Relaxed structures: Cmcm HfGe2(010) on Im-3m W(110)

3 cells of HfGe2(010) on 6 of W(110), with [101] along [1-1-1]; the film is strained by +3.1% and −3.0% in the plane and +0.1% along its normal. The learned potential PET-MAD placed the film on the substrate, for up to three pairs of terminations. DFT then relaxed up to 6 Å on each side of the interface, with the rest of the substrate held and the rest of the film rigid, and the same atoms of each slab alone.

The interface (24 Ge, 12 Hf and 36 W atoms), relaxed in r2SCAN+rVV10:
72
Lattice="5.4713 0 0 -2.7356 7.7376 0 0 0 40.32" pbc="T T F"
W 0.913 1.292 7.115
W 3.648 1.292 7.115
W 0.001 3.872 7.115
W 2.737 3.872 7.115
W -0.911 6.451 7.115
W 1.825 6.451 7.115
W 0.001 0.001 9.266
W 2.737 0.001 9.266
W -0.911 2.58 9.266
W 1.825 2.58 9.266
W -1.823 5.16 9.266
W 0.913 5.16 9.266
W 0.912 1.29 11.494
W 3.648 1.29 11.494
W 0 3.869 11.494
W 2.736 3.869 11.494
W -0.912 6.448 11.494
W 1.824 6.448 11.494
W 0 0 13.725
W 2.735 0 13.731
W -0.911 2.577 13.731
W 1.823 2.582 13.727
W -1.825 5.161 13.731
W 0.912 5.156 13.727
W 0.922 1.286 15.96
W 3.659 1.289 15.967
W -0.016 3.862 15.959
W 2.751 3.877 15.959
W -0.924 6.45 15.968
W 1.812 6.452 15.96
W 1.89 2.593 18.103
W 0.844 5.146 18.103
W 2.735 0.001 18.223
W 5.47 0.001 18.151
W -0.842 2.595 18.252
W 3.576 5.143 18.253
Ge 1.112 1.295 20.164
Ge 1.619 6.446 20.165
Hf 3.859 1.27 20.694
Hf -1.128 6.472 20.694
Hf 1.363 3.87 20.751
Ge 4.099 3.871 21.083
Ge 2.732 0.003 22.839
Ge 0.038 2.501 22.847
Ge 2.689 5.242 22.846
Hf 5.468 0.003 23.733
Hf 2.777 2.614 23.669
Hf -0.049 5.13 23.669
Ge 1.365 1.293 25.829
Ge 4.099 1.291 25.831
Ge 1.363 3.87 25.831
Ge 4.101 3.872 25.829
Ge -1.372 6.45 25.831
Ge 1.365 6.452 25.829
Hf 2.728 0.001 27.982
Hf -0.007 2.58 27.982
Hf 2.728 5.16 27.982
Ge 5.464 0.001 28.691
Ge 2.728 2.58 28.691
Ge -0.007 5.159 28.691
Ge 4.099 1.295 30.562
Ge 1.363 3.874 30.562
Ge -1.373 6.454 30.562
Hf 1.363 1.295 30.959
Hf 4.099 3.875 30.959
Hf 1.363 6.454 30.959
Ge 2.733 0.001 33.247
Ge -0.002 2.58 33.247
Ge 2.729 2.578 33.241
Ge -0.007 5.157 33.241
Ge 2.733 5.159 33.247
Ge 2.729 7.737 33.241

The strained slab of Cmcm HfGe2(010) alone (24 Ge and 12 Hf atoms), relaxed in r2SCAN+rVV10:
36
Lattice="5.4713 0 0 -2.7356 7.7376 0 0 0 25.6" pbc="T T F"
Ge 1.372 1.292 6.356
Ge -1.363 3.871 6.356
Ge 1.372 6.45 6.356
Hf 4.107 1.292 6.537
Hf 1.371 3.872 6.537
Hf -1.364 6.451 6.537
Ge 2.731 0.009 8.597
Ge -0.004 2.588 8.597
Ge 2.732 5.168 8.597
Hf 5.467 0.009 9.443
Hf 2.732 2.588 9.442
Hf -0.004 5.167 9.442
Ge 1.365 1.3 11.58
Ge 4.098 1.298 11.582
Ge -1.371 3.879 11.58
Ge 1.363 3.877 11.582
Ge -1.373 6.456 11.582
Ge 1.365 6.458 11.58
Hf 2.728 0.008 13.733
Hf -0.008 2.587 13.733
Hf 2.728 5.166 13.733
Ge 5.463 0.007 14.442
Ge 2.728 2.587 14.442
Ge -0.008 5.166 14.442
Ge 4.098 1.302 16.312
Ge 1.362 3.881 16.312
Ge -1.373 6.46 16.312
Hf 1.363 1.302 16.71
Hf 4.098 3.881 16.71
Hf 1.363 6.46 16.71
Ge 2.733 0.008 18.998
Ge 5.464 0.006 18.992
Ge -0.003 2.587 18.998
Ge 2.728 2.585 18.992
Ge -0.007 5.164 18.992
Ge 2.733 5.166 18.998

The interface (24 Ge, 12 Hf and 36 W atoms), relaxed in r2SCAN+rVV10:
72
Lattice="5.4713 0 0 -2.7356 7.7376 0 0 0 40.32" pbc="T T F"
W 0.913 1.292 7.297
W 3.648 1.292 7.297
W 0.001 3.872 7.297
W 2.737 3.872 7.297
W -0.911 6.451 7.297
W 1.825 6.451 7.297
W 0.001 0.001 9.448
W 2.737 0.001 9.448
W -0.911 2.58 9.448
W 1.825 2.58 9.448
W -1.823 5.16 9.448
W 0.913 5.16 9.448
W 0.912 1.29 11.676
W 3.648 1.29 11.676
W 0 3.869 11.676
W 2.736 3.869 11.676
W -0.912 6.448 11.676
W 1.824 6.448 11.676
W 2.73 0.006 13.915
W 5.468 0.003 13.907
W -0.908 2.574 13.916
W 1.826 2.576 13.908
W -1.823 5.159 13.904
W 0.911 5.157 13.905
W 0 3.862 16.128
W 2.741 3.854 16.127
W -0.913 6.454 16.125
W 1.817 6.462 16.124
W 0.911 1.29 16.175
W 3.647 1.289 16.17
W 1.818 2.606 18.334
W 3.631 5.147 18.298
W 0.925 5.171 18.299
W 2.741 7.711 18.33
W -0.896 2.604 18.442
W -0.018 7.711 18.434
Ge 0.895 1.285 20.493
Ge 3.632 1.284 20.557
Ge 0.819 3.875 20.59
Ge 3.64 3.855 20.639
Ge -1.8 6.433 20.596
Ge 0.857 6.453 20.649
Hf 2.23 2.589 22.721
Hf 2.28 7.718 22.728
Hf -0.483 5.156 22.821
Ge 2.271 0.007 23.475
Ge -0.498 2.565 23.475
Ge 2.252 5.154 23.474
Ge 3.621 1.286 25.243
Ge 0.885 3.865 25.243
Ge -1.851 6.445 25.243
Hf 0.886 1.287 25.955
Hf 3.621 3.867 25.955
Hf 0.886 6.446 25.955
Ge 4.986 -0.001 28.107
Ge -0.484 2.577 28.105
Ge 2.25 2.579 28.107
Ge -0.486 5.158 28.107
Ge 2.252 5.156 28.105
Ge -0.484 7.735 28.105
Hf 3.618 1.286 30.24
Hf 0.882 3.865 30.24
Hf -1.854 6.445 30.24
Ge 0.881 1.288 30.96
Ge 3.616 3.867 30.96
Ge 0.881 6.446 30.96
Hf -0.486 2.575 32.936
Hf 2.249 5.154 32.936
Hf -0.486 7.733 32.936
Ge 2.253 2.574 33.085
Ge -0.482 5.154 33.085
Ge 2.253 7.733 33.085

The strained slab of Cmcm HfGe2(010) alone (24 Ge and 12 Hf atoms), relaxed in r2SCAN+rVV10:
36
Lattice="5.4713 0 0 -2.7356 7.7376 0 0 0 25.6" pbc="T T F"
Ge 0.844 1.267 6.242
Ge 3.631 1.267 6.298
Ge 0.782 3.922 6.609
Ge 3.711 3.915 6.632
Ge -1.791 6.413 6.65
Ge 0.79 6.42 6.684
Hf 2.239 2.598 8.695
Hf 2.242 7.719 8.752
Hf -0.497 5.162 8.934
Ge 2.238 0.027 9.291
Ge -0.493 2.559 9.28
Ge 2.239 5.154 9.344
Ge 3.608 1.288 11.165
Ge 0.873 3.868 11.165
Ge -1.863 6.447 11.165
Hf 0.873 1.29 11.876
Hf 3.609 3.869 11.876
Hf 0.873 6.448 11.876
Ge 2.24 0 14.026
Ge 4.973 0.002 14.028
Ge -0.496 2.579 14.026
Ge 2.238 2.581 14.028
Ge -0.498 5.16 14.028
Ge 2.24 5.158 14.026
Hf 3.605 1.288 16.161
Hf 0.87 3.868 16.161
Hf -1.866 6.447 16.161
Ge 0.869 1.29 16.882
Ge 3.604 3.869 16.882
Ge 0.869 6.449 16.882
Hf -0.499 2.577 18.857
Hf 2.237 5.156 18.857
Hf -0.499 7.736 18.857
Ge 2.241 2.577 19.006
Ge -0.495 5.156 19.006
Ge 2.241 7.735 19.006
